Relaxed surfaces of Rb2SnBr4 (Cmmm)

Miller indices refer to the conventional cell with roughly a = 10.2 Å, b = 13.7 Å, c = 4.6 Å. A slab's termination, or an adsorbate's site, needn't be the most stable one. Unless it was free, the lattice is the bulk crystal's, which may come from another functional.

A (201) slab (16 Br, 8 Rb and 4 Sn atoms), relaxed in r2SCAN+rVV10 with the first 14 atoms held:
28
Lattice="9.522 0 0 -0.0026 9.522 0 0 0 26.5794" pbc="T T F"
Br 5.826 5.828 11.296
Br 5.805 1.596 11.617
Sn 3.699 3.7 11.617
Rb 8.46 3.7 11.617
Br 1.594 5.805 11.617
Rb 3.698 8.461 11.617
Br 1.572 1.573 11.937
Br 3.706 3.707 14.642
Sn 1.579 1.579 14.963
Rb 6.34 1.579 14.963
Br 8.996 3.684 14.963
Rb 1.578 6.34 14.963
Br 3.681 8.997 14.963
Br 8.971 8.974 15.283
Rb 6.001 1.194 8.273
Br 8.059 3.891 8.307
Rb 1.192 6.001 8.273
Br 3.889 8.06 8.307
Sn 5.957 5.959 8.498
Br 3.604 3.605 8.714
Br 7.882 7.884 8.71
Br 1.674 1.675 17.866
Br 6.916 6.918 17.869
Sn 8.841 8.843 18.081
Br 6.741 1.389 18.272
Rb 8.8 4.086 18.307
Br 1.387 6.741 18.272
Rb 4.084 8.801 18.307

A (241) slab (20 Br, 10 Rb and 5 Sn atoms), relaxed in r2SCAN+rVV10 with the first 14 atoms held:
35
Lattice="9.522 0 0 -1.0372 13.4244 0 0 0 28.2695" pbc="T T F"
Br 5.838 4.963 12.697
Br 0.548 5.281 12.744
Rb 5.821 1.586 12.972
Sn 0.542 8.298 12.972
Rb 5.303 8.298 12.972
Br 0.535 11.315 13.199
Br 4.767 11.633 13.247
Br 7.959 8.136 15.07
Br 2.669 8.453 15.118
Rb 7.942 4.758 15.345
Sn 2.662 11.47 15.345
Rb 7.423 11.47 15.345
Br 3.693 1.063 15.573
Br 7.925 1.381 15.62
Br 0.65 11.59 7.924
Rb 0.444 8.366 8.257
Rb 1.031 1.328 8.568
Br 0.601 4.883 8.568
Br 3.893 1.648 10.211
Rb 2.661 11.741 10.544
Rb 3.2 4.832 10.674
Sn 8.175 4.88 10.745
Br 2.676 8.263 10.798
Br 8.006 8.204 10.929
Br 8.598 2.24 11.175
Br 0.591 11.467 17.396
Br 4.883 11.676 17.486
Sn 6.073 1.035 17.709
Rb 1.251 1.369 17.777
Rb 0.604 8.152 17.821
Br 5.914 4.296 17.993
Br 0.364 4.68 18.138
Br 8.029 1.042 19.589
Br 7.519 7.281 19.762
Sn 7.78 4.664 19.883

A (010) slab (16 Br, 8 Rb and 4 Sn atoms), relaxed in r2SCAN+rVV10:
28
Lattice="4.4935 0 0 0 20.0521 0 0 0 29.368" pbc="T T F"
Sn 2.247 5.013 7.932
Br 0 3.047 8.056
Br 0 6.979 8.056
Br 2.247 5.013 10.696
Br 2.247 15.039 10.9
Rb 0 2.44 11.313
Rb 0 7.586 11.313
Rb 0 12.677 11.337
Rb 0 17.401 11.337
Br 2.247 10.088 11.707
Br 2.247 19.99 11.707
Br 0 2.068 14.684
Br 0 7.958 14.684
Sn 2.247 10.035 14.684
Br 0 12.016 14.684
Br 0 18.062 14.684
Sn 2.247 20.043 14.684
Br 2.247 10.088 17.661
Br 2.247 19.99 17.661
Rb 0 12.677 18.031
Rb 0 17.401 18.031
Rb 0 2.44 18.055
Rb 0 7.586 18.055
Br 2.247 15.039 18.468
Br 2.247 5.013 18.672
Br 0 3.047 21.312
Br 0 6.979 21.312
Sn 2.247 5.013 21.436

A (110) slab (16 Br, 8 Rb and 4 Sn atoms), relaxed in r2SCAN+rVV10 with the first 10 atoms held:
28
Lattice="8.3951 0 0 0 8.9871 0 0 0 31.9845" pbc="T T F"
Br 1.784 0 13.596
Br 1.784 4.494 13.596
Br 5.381 2.247 13.749
Br 5.381 6.74 13.749
Rb 4.198 0 15.992
Rb 4.198 4.494 15.992
Br 3.014 2.247 18.236
Br 3.014 6.74 18.236
Br 6.612 0 18.388
Br 6.612 4.494 18.388
Rb 1.793 0 8.255
Br 0.595 2.269 10.213
Br 0.595 6.718 10.213
Br 4.291 0 10.312
Br 4.149 4.494 10.349
Rb 7.164 4.494 11.947
Rb 7.219 0 12.04
Sn 2.986 2.291 11.963
Sn 2.986 6.696 11.963
Rb 1.176 4.494 19.945
Rb 1.231 0 20.037
Sn 5.409 2.202 20.022
Sn 5.409 6.785 20.022
Br 4.246 0 21.635
Br 4.104 4.494 21.673
Br 7.8 2.224 21.772
Br 7.8 6.763 21.772
Rb 6.602 4.494 23.73

A (221) slab (16 Br, 8 Rb and 4 Sn atoms), relaxed in r2SCAN+rVV10 with the first 12 atoms held:
28
Lattice="8.3951 0 0 2.4081 12.0601 0 0 0 26.8486" pbc="T T F"
Sn 5.402 7.704 11.234
Br 4.192 10.462 11.521
Br 3.014 6.519 12.558
Rb 4.198 3.349 12.732
Rb 9.599 9.379 12.732
Br 5.381 0.178 12.906
Br 6.612 8.295 13.943
Sn 5.402 11.053 14.23
Br 1.784 1.751 14.517
Br 3.014 9.868 15.555
Rb 7.191 0.667 15.728
Rb 4.198 6.697 15.728
Sn 5.682 4.148 8.489
Br 6.9 1.779 8.71
Br 4.266 7.148 8.694
Br 3.352 3.146 9.42
Rb 6.717 11.831 9.638
Rb 1.33 5.946 9.665
Br 7.844 8.706 9.921
Br 6.687 4.82 10.941
Br 5.359 3.526 15.862
Br 1.509 4.84 16.595
Br 6.607 11.557 16.835
Sn 2.772 2.476 17.023
Br 0.473 1.425 18.513
Rb 7.206 4.554 18.524
Rb 4.2 10.2 18.698
Br 5.148 7.072 18.909

A (010) slab (8 Br, 4 Rb and 2 Sn atoms), relaxed in r2SCAN+rVV10 with the first 7 atoms held:
14
Lattice="4.4935 0 0 0 10.026 0 0 0 26.3913" pbc="T T F"
Br 2.247 5.013 10.927
Rb 0 2.507 11.317
Rb 0 7.52 11.317
Br 2.247 0 11.707
Sn 2.247 0 14.684
Br 0 2.026 14.684
Br 0 8 14.684
Br 0 3.054 8.108
Sn 2.247 5.013 8.096
Br 0 6.972 8.108
Br 2.247 0 17.697
Rb 0 2.634 18.001
Rb 0 7.392 18.001
Br 2.247 5.013 18.541

A (021) slab (16 Br, 8 Rb and 4 Sn atoms), relaxed in r2SCAN+rVV10 with the first 10 atoms held:
28
Lattice="9.522 0 0 -4.2437 8.5241 0 0 0 30.8511" pbc="T T F"
Rb 1.58 1.97 13.557
Sn -0.542 6.232 13.557
Rb 4.219 6.232 13.557
Br 1.563 4.928 15.209
Br 3.708 0.087 15.426
Br 6.853 5.166 15.426
Br 8.998 0.324 15.642
Rb -0.54 3.283 17.294
Sn -2.662 7.545 17.294
Rb 2.099 7.545 17.294
Br -0.439 6.101 8.19
Br 1.425 2.63 8.271
Sn 1.575 4.883 9.674
Rb 3.675 0.569 9.766
Rb 6.475 4.826 9.788
Br 3.882 3.501 11.466
Br -0.282 3.883 11.458
Br -2.687 7.493 11.832
Br 1.461 7.523 11.995
Br 4.857 6.254 18.856
Br -0.517 6.284 19.019
Br 1.321 1.369 19.393
Br 6.68 1.751 19.385
Rb 4.087 0.426 21.064
Rb 6.886 4.683 21.085
Sn 8.986 0.37 21.177
Br -0.385 2.622 22.58
Br -2.764 7.675 22.661

A (150) slab (32 Br, 16 Rb and 8 Sn atoms), relaxed in r2SCAN+rVV10 with the first 26 atoms held:
56
Lattice="8.9871 0 0 0 25.9539 0 0 0 26.3054" pbc="T T F"
Br 0 0.21 11.326
Br 4.494 0.21 11.326
Br 2.247 13.752 11.579
Br 6.74 13.752 11.579
Rb 0 11.23 11.852
Rb 4.494 11.23 11.852
Sn 2.247 24.207 11.852
Sn 6.74 24.207 11.852
Br 2.247 8.708 12.125
Br 6.74 8.708 12.125
Br 0 22.25 12.378
Br 4.494 22.25 12.378
Rb 0 6.388 13.153
Rb 4.494 6.388 13.153
Br 0 16.481 13.928
Br 4.494 16.481 13.928
Br 2.247 4.069 14.18
Br 6.74 4.069 14.18
Rb 0 1.547 14.453
Rb 4.494 1.547 14.453
Sn 2.247 14.524 14.453
Sn 6.74 14.524 14.453
Br 2.247 24.979 14.727
Br 6.74 24.979 14.727
Br 0 12.567 14.979
Br 4.494 12.567 14.979
Rb 0 25.517 8.126
Br 0 9.814 8.877
Br 4.494 9.817 8.881
Br 2.218 23.3 9.031
Br 6.769 23.3 9.031
Sn 2.248 7.948 9.42
Sn 6.739 7.948 9.42
Br 2.259 18.29 9.375
Br 6.729 18.29 9.375
Rb 0 20.693 9.421
Rb 4.494 20.748 9.352
Br 0 6.019 9.909
Br 4.494 6.028 9.911
Rb 0 16.185 10.554
Rb 4.494 16.182 10.562
Rb 0 22.549 15.744
Rb 4.494 22.546 15.751
Br 0 6.749 16.394
Br 4.494 6.758 16.396
Sn 2.245 4.829 16.886
Sn 6.742 4.829 16.886
Rb 4.494 18.038 16.884
Br 2.235 20.441 16.931
Br 6.752 20.441 16.931
Rb 0 17.982 16.954
Br 2.275 15.431 17.274
Br 6.712 15.431 17.274
Br 0 2.959 17.425
Br 4.494 2.963 17.428
Rb 4.494 13.214 18.18

A (241) slab (20 Br, 10 Rb and 5 Sn atoms), relaxed in r2SCAN+rVV10 with the first 7 atoms held:
35
Lattice="9.522 0 0 -1.0372 13.4244 0 0 0 25.9438" pbc="T T F"
Br 5.838 4.963 12.697
Br 0.548 5.281 12.744
Rb 5.821 1.586 12.972
Sn 0.542 8.298 12.972
Rb 5.303 8.298 12.972
Br 0.535 11.315 13.199
Br 4.767 11.633 13.247
Br 0.738 11.718 7.88
Rb 0.433 8.454 8.121
Rb 0.824 1.372 8.218
Sn 5.907 1.839 8.343
Br 0.495 4.956 8.43
Br 5.349 12.676 8.419
Br 5.853 5.234 8.592
Br 3.819 1.732 10.107
Br 7.776 2.11 10.308
Sn 7.893 5.256 10.498
Rb 2.73 11.689 10.492
Rb 3.13 5.078 10.587
Br 7.93 8.183 10.801
Br 2.603 8.368 10.82
Br 8.003 8.228 15.123
Br 2.676 8.413 15.143
Sn 2.712 11.34 15.446
Rb 7.475 11.518 15.357
Rb 7.875 4.907 15.451
Br 3.866 1.062 15.636
Br 7.824 1.44 15.837
Br 4.752 11.363 17.352
Br 5.256 3.921 17.525
Br 0.589 11.641 17.514
Sn 5.735 1.333 17.601
Rb 1.296 1.8 17.726
Rb 0.65 8.143 17.822
Br 0.345 4.878 18.064

A (130) slab (32 Br, 16 Rb and 8 Sn atoms), relaxed in r2SCAN+rVV10 with the first 24 atoms held:
56
Lattice="8.9871 0 0 0 16.4779 0 0 0 32.2894" pbc="T T F"
Br 0 10.053 12.875
Br 4.494 10.053 12.875
Br 2.247 1.535 13.428
Br 6.74 1.535 13.428
Rb 0 15.566 14.096
Rb 4.494 15.566 14.096
Br 2.247 13.119 14.764
Br 6.74 13.119 14.764
Br 0 4.601 15.317
Br 4.494 4.601 15.317
Sn 2.247 2.752 16.145
Sn 6.74 2.752 16.145
Rb 0 10.991 16.145
Rb 4.494 10.991 16.145
Br 0 0.903 16.973
Br 4.494 0.903 16.973
Br 2.247 8.863 17.525
Br 6.74 8.863 17.525
Rb 0 6.416 18.193
Rb 4.494 6.416 18.193
Br 2.247 3.968 18.861
Br 6.74 3.968 18.861
Br 0 11.929 19.414
Br 4.494 11.929 19.414
Br 8.49 5.629 7.675
Rb 4.742 12.749 8.185
Sn 6.127 5.117 8.625
Br 2.338 10.781 9.256
Br 6.612 2.672 9.443
Br 6.846 10.53 9.355
Rb 0.226 8.186 9.962
Rb 4.403 8.318 10.13
Br 2.429 5.704 10.589
Br 6.738 6.115 11.11
Br 8.983 13.719 11.215
Br 4.395 13.857 11.216
Rb 0.048 3.681 11.912
Sn 6.946 11.865 12.038
Sn 2.354 11.95 12.012
Rb 4.502 3.644 12.107
Rb 0.009 1.86 20.183
Sn 6.848 10.032 20.277
Sn 2.453 10.117 20.251
Rb 4.542 1.823 20.377
Br 8.889 8.125 21.074
Br 4.49 8.263 21.074
Br 2.244 15.867 21.18
Br 6.923 16.278 21.7
Rb 8.897 13.664 22.16
Rb 4.72 13.795 22.327
Br 2.119 2.832 22.846
Br 2.353 11.452 22.935
Br 6.831 11.201 23.033
Sn 1.633 0.387 23.664
Rb 0.249 9.233 24.104
Br 3.997 16.353 24.614

A (041) slab (16 Br, 8 Rb and 4 Sn atoms), relaxed in r2SCAN+rVV10 with the first 14 atoms held:
28
Lattice="10.026 0 0 -5.013 11.2301 0 0 0 27.713" pbc="T T F"
Br 2.026 4.038 11.679
Br 8 4.038 11.679
Rb -2.507 9.653 11.679
Rb 2.507 9.653 11.679
Br 0 0.455 12.714
Sn 0 5.836 13.027
Br 0 11.217 13.339
Rb 2.507 2.019 14.374
Rb 7.52 2.019 14.374
Br -2.026 7.634 14.374
Br 2.026 7.634 14.374
Br 0 4.051 15.409
Sn 0 9.432 15.721
Br 5.013 3.583 16.034
Br -0.174 4.045 7.978
Rb -2.628 5.953 9.021
Rb 2.415 5.96 9.055
Br 7.37 1.088 9.47
Br 4.976 7.968 9.935
Sn -0.366 2.266 10.21
Br -0.077 7.603 10.572
Br -2.08 10.987 16.793
Rb 2.427 5.749 17.068
Br 6.951 0.277 17.22
Rb -2.397 5.789 17.181
Br 0.072 7.766 18.084
Sn 5.085 1.86 18.26
Br 6.893 3.436 19.431

A (130) slab (32 Br, 16 Rb and 8 Sn atoms), relaxed in r2SCAN+rVV10 with the first 26 atoms held:
56
Lattice="8.9871 0 0 0 16.4779 0 0 0 32.2894" pbc="T T F"
Rb 0 0.912 12.715
Rb 4.494 0.912 12.715
Br 2.247 14.942 13.384
Br 6.74 14.942 13.384
Br 0 6.425 13.936
Br 4.494 6.425 13.936
Sn 2.247 4.575 14.764
Sn 6.74 4.575 14.764
Rb 0 12.814 14.764
Rb 4.494 12.814 14.764
Br 0 2.726 15.592
Br 4.494 2.726 15.592
Br 2.247 10.686 16.145
Br 6.74 10.686 16.145
Rb 0 8.239 16.813
Rb 4.494 8.239 16.813
Br 2.247 5.792 17.481
Br 6.74 5.792 17.481
Br 0 13.752 18.033
Br 4.494 13.752 18.033
Rb 0 3.664 18.861
Rb 4.494 3.664 18.861
Sn 2.247 11.903 18.861
Sn 6.74 11.903 18.861
Br 0 10.053 19.69
Br 4.494 10.053 19.69
Br 6.74 12.225 8.096
Rb 4.594 9.811 8.932
Rb 8.886 9.811 8.932
Br 6.74 7.362 9.131
Br 2.247 7.58 9.355
Br 0.323 15.635 9.888
Br 4.171 15.635 9.888
Sn 6.74 13.599 10.569
Rb 0.011 5.512 10.655
Rb 4.483 5.512 10.655
Sn 2.247 13.957 10.743
Br 4.78 11.858 11.571
Br 8.701 11.858 11.571
Br 2.247 3.354 12.043
Br 6.74 3.358 12.032
Br 2.247 1.627 20.427
Br 6.74 1.571 20.471
Rb 0.015 15.506 20.983
Rb 4.478 15.506 20.983
Br 2.247 13.038 21.577
Br 6.74 13.04 21.629
Br 4.795 4.619 22.022
Br 8.685 4.619 22.022
Sn 6.74 2.952 22.911
Sn 2.247 2.637 23.046
Rb 0.031 10.825 23.001
Rb 4.463 10.825 23.001
Br 0.296 0.884 23.733
Br 4.198 0.884 23.733
Br 2.247 9.492 24.748

A (151) slab (20 Br, 10 Rb and 5 Sn atoms), relaxed in r2SCAN+rVV10 with the first 13 atoms held:
35
Lattice="10.987 0 0 0.8989 12.2653 0 0 0 26.7225" pbc="T T F"
Br 1.818 8.489 11.545
Sn 3.656 3.427 11.782
Rb 9.599 9.56 11.782
Br 6.392 10.631 12.019
Br 0.888 4.448 12.453
Rb 3.186 11.273 12.908
Br 4.586 5.833 13.363
Br 10.967 11.916 13.797
Rb 6.862 0.722 14.033
Sn 1.818 6.854 14.033
Br 3.656 1.793 14.27
Br 10.037 7.875 14.704
Rb 0.449 2.435 15.159
Br 5.907 10.074 8.226
Rb 7.295 3.88 8.786
Br 4.059 4.897 9.167
Rb 0.874 5.994 9.472
Br 9.131 12.126 9.522
Sn 6.441 12.215 9.681
Br 8.656 6.698 9.936
Br 2.46 1.231 10.454
Rb 5.436 7.647 10.547
Br 6.465 2.823 11.685
Br 2.639 9.45 15.755
Rb 4.905 4.192 16.23
Sn 10.964 10.121 16.275
Br 8.238 2.969 16.415
Br 1.645 5.287 16.63
Br 8.014 11.611 17.236
Rb 9.251 6.181 17.565
Br 10.864 0.518 17.969
Sn 8.372 1.267 18.523
Br 6.111 6.105 18.578
Rb 3.236 7.666 18.567
Br 11.047 8.739 18.741

A (111) slab (32 Br, 16 Rb and 8 Sn atoms), relaxed in r2SCAN+rVV10 with the first 26 atoms held:
56
Lattice="9.522 0 0 -4.2463 16.2443 0 0 0 31.591" pbc="T T F"
Br 3.693 2.809 12.666
Br 1.57 10.931 12.666
Br 7.925 2.698 12.967
Br 5.802 10.82 12.967
Rb 1.059 4.615 13.834
Sn 5.82 4.615 13.834
Rb -1.064 12.738 13.834
Sn 3.697 12.738 13.834
Br 3.715 6.533 14.701
Br 1.592 14.655 14.701
Br -1.575 6.422 15.003
Br -3.698 14.544 15.003
Rb 7.942 0.831 15.795
Rb 5.819 8.954 15.795
Br 5.814 3.363 16.588
Br 3.69 11.485 16.588
Br 0.524 3.252 16.89
Br -1.599 11.374 16.89
Rb 3.18 5.17 17.757
Sn 7.941 5.17 17.757
Rb 1.056 13.292 17.757
Sn 5.817 13.292 17.757
Br 5.835 7.087 18.624
Br 3.712 15.21 18.624
Br 0.546 6.976 18.925
Br -1.578 15.098 18.925
Rb -0.777 16.056 8.122
Br 5.752 1.943 8.995
Br 3.505 10.243 9.067
Br 1.592 2.135 9.397
Br -0.408 10.164 9.432
Rb 8.322 3.994 9.856
Rb 6.28 11.957 9.921
Sn 1.521 11.903 10.03
Sn 3.596 3.925 10.107
Br -0.771 14.136 10.742
Br 1.577 5.789 10.765
Br 5.906 5.903 11.229
Br 3.932 14.022 11.252
Rb 5.86 0.16 11.848
Rb 3.614 8.325 11.796
Rb -1.621 9.625 19.743
Rb 0.625 1.46 19.795
Br 5.582 12.007 20.339
Br 7.855 3.882 20.362
Br 2.661 3.996 20.826
Br 0.763 11.893 20.849
Sn 0.642 5.861 21.484
Sn -1.528 14.126 21.561
Rb 5.438 5.791 21.735
Rb 3.235 14.072 21.67
Br 2.646 7.651 22.194
Br 0.401 15.865 22.159
Br -3.513 15.786 22.524
Br -1.514 7.842 22.596
Rb 0.769 9.973 23.469

A (151) slab (20 Br, 10 Rb and 5 Sn atoms), relaxed in r2SCAN+rVV10 with the first 14 atoms held:
35
Lattice="10.987 0 0 0.8989 12.2653 0 0 0 28.2823" pbc="T T F"
Br 2.726 1.021 11.998
Rb 5.024 7.846 12.453
Br 6.424 2.406 12.908
Br 1.818 8.489 13.342
Sn 3.656 3.427 13.578
Rb 9.599 9.56 13.578
Br 6.392 10.631 13.815
Br 0.888 4.448 14.249
Rb 3.186 11.273 14.704
Br 4.586 5.833 15.159
Br 10.967 11.916 15.593
Rb 6.862 0.722 15.83
Sn 1.818 6.854 15.83
Br 3.656 1.793 16.066
Rb 8.88 0.751 8.379
Br 5.764 1.667 8.675
Rb 2.576 2.53 9.104
Br 10.354 3.583 9.127
Br 4.916 10.115 9.909
Rb 7.132 4.363 10.342
Br 8.939 10.804 10.563
Br 3.681 5.023 11.067
Sn 6.411 12.011 11.133
Rb 11.331 6.039 11.291
Br 8.262 6.796 12.267
Br 10.002 8.109 16.614
Rb 0.379 2.665 16.978
Br 2.704 9.392 17.421
Sn 11.117 10.233 17.837
Rb 4.857 4.302 18.033
Br 8.062 3.014 18.181
Br 1.775 5.391 18.304
Br 8.162 11.542 18.919
Br 10.836 0.79 19.789
Sn 8.295 1.314 20.257

A (151) slab (32 Br, 16 Rb and 8 Sn atoms), relaxed in r2SCAN+rVV10 with the first 14 atoms held:
56
Lattice="10.987 0 0 0.8989 12.2653 0 0 0 35.0362" pbc="T T F"
Br 10.967 11.916 15.593
Rb 6.862 0.722 15.83
Sn 1.818 6.854 15.83
Br 3.656 1.793 16.066
Br 10.037 7.875 16.5
Rb 0.449 2.435 16.955
Br 2.748 9.261 17.41
Br 8.23 3.078 17.844
Rb 5.024 4.149 18.081
Sn 10.967 10.282 18.081
Br 1.818 5.22 18.318
Br 8.199 11.303 18.752
Rb 9.599 5.863 19.207
Br 10.998 0.423 19.662
Rb 8.895 0.492 8.169
Br 5.85 1.526 8.609
Br 10.446 3.206 9.118
Rb 2.66 2.181 9.209
Br 4.725 10.54 10.176
Rb 7.265 4.084 10.341
Br 8.752 10.872 10.594
Br 3.872 4.884 10.924
Rb 0.513 5.692 11.298
Sn 6.466 12.215 11.313
Br 8.411 6.844 11.65
Rb 5.245 7.757 12.313
Br 2.595 1.367 12.369
Br 1.891 8.306 13.235
Br 6.433 2.862 13.354
Rb 9.625 9.333 13.463
Sn 3.753 3.563 13.655
Br 6.468 10.628 13.793
Br 0.717 4.567 14.437
Rb 3.221 11.158 14.59
Br 4.617 6.194 15.418
Br 6.374 6.556 20.08
Sn 8.179 1.372 20.178
Rb 3.167 7.6 20.234
Br 10.932 8.606 20.67
Br 5.419 2.175 20.831
Rb 7.739 9.317 21.454
Br 8.846 4.075 22.021
Sn 6.181 4.727 22.476
Rb 1.201 10.989 22.573
Br 4.522 9.792 22.728
Br 9.013 12.114 22.976
Br 3.239 6.196 23.395
Rb 4.845 0.636 23.779
Br 7.118 7.103 23.99
Rb 9.31 2.407 24.823
Sn 4.602 7.997 24.792
Br 1.493 0.976 24.927
Br 6.192 3.407 25.018
Br 1.701 9.441 25.621
Br 5.158 11.053 26.624
Sn 2.603 11.515 26.999

A (331) slab (20 Br, 10 Rb and 5 Sn atoms), relaxed in r2SCAN+rVV10 with the first 13 atoms held:
35
Lattice="8.3951 0 0 2.4081 15.6973 0 0 0 26.8799" pbc="T T F"
Rb 1.204 5.919 11.648
Br 3.014 3.079 12.023
Br 4.192 10.611 12.554
Rb 4.198 0 12.799
Sn 5.402 7.849 12.799
Br 6.612 5.086 13.044
Br 7.789 12.618 13.575
Rb 9.599 9.778 13.95
Br 3.014 6.938 14.326
Br 4.192 14.47 14.857
Rb 4.198 3.859 15.101
Sn 5.402 11.708 15.101
Br 6.612 8.945 15.346
Br 4.071 3.06 8.1
Br 8.517 13.003 8.069
Sn 7.584 15.525 8.059
Rb 6.64 7.603 8.198
Br 7.846 4.739 8.925
Rb 1.177 1.964 9.419
Br 5.42 14.844 9.529
Br 4.228 6.443 10.118
Br 6.55 0.531 10.256
Sn 5.353 3.865 10.451
Rb 6.639 11.859 10.619
Br 7.803 8.752 11.072
Br 5.508 0.841 15.679
Br 1.545 2.215 16.199
Rb 9.492 13.637 16.384
Br 2.992 10.836 16.522
Sn 5.142 15.668 17.193
Rb 4.25 7.907 17.534
Br 6.489 12.561 17.505
Br 5.165 4.867 18.09
Rb 7.242 2.361 18.164
Br 2.926 15.137 18.722
